Relaxed structures: PtTe2 on HfNI

In the stack, the two sheets are strained by up to about 3% to share a cell.

The stack (Hf26I26N26Pt12Te24), relaxed in r2SCAN+rVV10:
114
Lattice="13.5085 0 0 -6.7542 11.6987 0 0 0 27.5881" pbc="T T F"
I 5.715 0.3 7.035
I 9.352 1.2 7.036
I -0.519 2.1 7.036
I 3.118 2.999 7.036
I 6.754 3.9 7.036
I 10.391 4.799 7.036
I 0.52 5.699 7.036
I 4.157 6.599 7.036
I 7.793 7.499 7.036
I -2.078 8.399 7.035
I 1.559 9.299 7.035
I 5.196 10.199 7.035
I -4.676 11.098 7.035
Hf 0 0 9.213
Hf 3.637 0.9 9.212
Hf 7.274 1.801 9.212
Hf 10.911 2.7 9.212
Hf 1.039 3.599 9.212
Hf 4.677 4.499 9.212
Hf 8.312 5.399 9.212
Hf -1.559 6.299 9.211
Hf 2.079 7.198 9.211
Hf 5.715 8.099 9.212
Hf -4.158 8.999 9.211
Hf -0.519 9.899 9.21
Hf 3.118 10.799 9.212
N 11.431 0.6 9.6
N 1.558 1.499 9.6
N 5.195 2.4 9.599
N 8.833 3.3 9.599
N -1.038 4.199 9.599
N 2.599 5.097 9.599
N 6.235 6 9.599
N -3.638 6.9 9.598
N 0 7.799 9.597
N 3.636 8.699 9.599
N 7.273 9.599 9.6
N -2.598 10.499 9.598
N 1.04 11.4 9.598
N 0 0 11.324
N 3.638 0.901 11.322
N 7.275 1.802 11.322
N 10.911 2.7 11.323
N 1.04 3.598 11.323
N 4.678 4.499 11.323
N 8.311 5.399 11.322
N -1.561 6.299 11.319
N 2.08 7.195 11.32
N 5.714 8.098 11.323
N -4.159 9 11.321
N -0.518 9.9 11.318
N 3.119 10.799 11.322
Hf 11.43 0.6 11.71
Hf 1.559 1.5 11.71
Hf 5.197 2.4 11.708
Hf 8.832 3.3 11.709
Hf -1.04 4.2 11.708
Hf 2.598 5.098 11.708
Hf 6.234 5.999 11.709
Hf -3.638 6.9 11.706
Hf 0 7.799 11.703
Hf 3.637 8.697 11.707
Hf 7.274 9.599 11.709
Hf -2.597 10.5 11.705
Hf 1.04 11.399 11.705
I 5.727 0.3 13.877
I 9.359 1.196 13.889
I -0.522 2.1 13.896
I 3.119 2.998 13.894
I 6.758 3.9 13.897
I 10.385 4.806 13.888
I 0.509 5.696 13.878
I 4.152 6.592 13.891
I 7.79 7.507 13.891
I -2.08 8.407 13.867
I 1.56 9.289 13.87
I 5.196 10.195 13.893
I -4.671 11.106 13.887
Te 11.565 0.173 17.739
Te 1.437 2.12 17.739
Te 8.185 2.124 17.743
Te -1.937 4.067 17.743
Te 4.813 4.071 17.739
Te 8.19 6.014 17.742
Te 4.816 7.972 17.742
Te -5.321 9.912 17.744
Te 4.805 0.17 17.751
Te 1.444 6.023 17.751
Te -1.94 7.964 17.759
Te 1.434 9.925 17.756
Pt 0.31 0.17 19.176
Pt 7.061 0.174 19.185
Pt 3.685 2.122 19.182
Pt 10.44 2.119 19.179
Pt 0.312 4.07 19.181
Pt 7.063 4.07 19.182
Pt -3.068 6.015 19.183
Pt 3.691 6.021 19.182
Pt 0.312 7.969 19.189
Pt 7.065 7.966 19.182
Pt -3.07 9.918 19.186
Pt 3.69 9.922 19.182
Te 2.558 0.172 20.617
Te 9.315 0.172 20.618
Te -0.816 2.119 20.615
Te 5.936 2.124 20.621
Te 2.563 4.072 20.619
Te 9.313 4.067 20.62
Te -0.816 6.016 20.62
Te 5.939 6.019 20.622
Te -4.194 7.965 20.621
Te 2.566 7.97 20.621
Te -0.817 9.92 20.621
Te 5.941 9.918 20.617
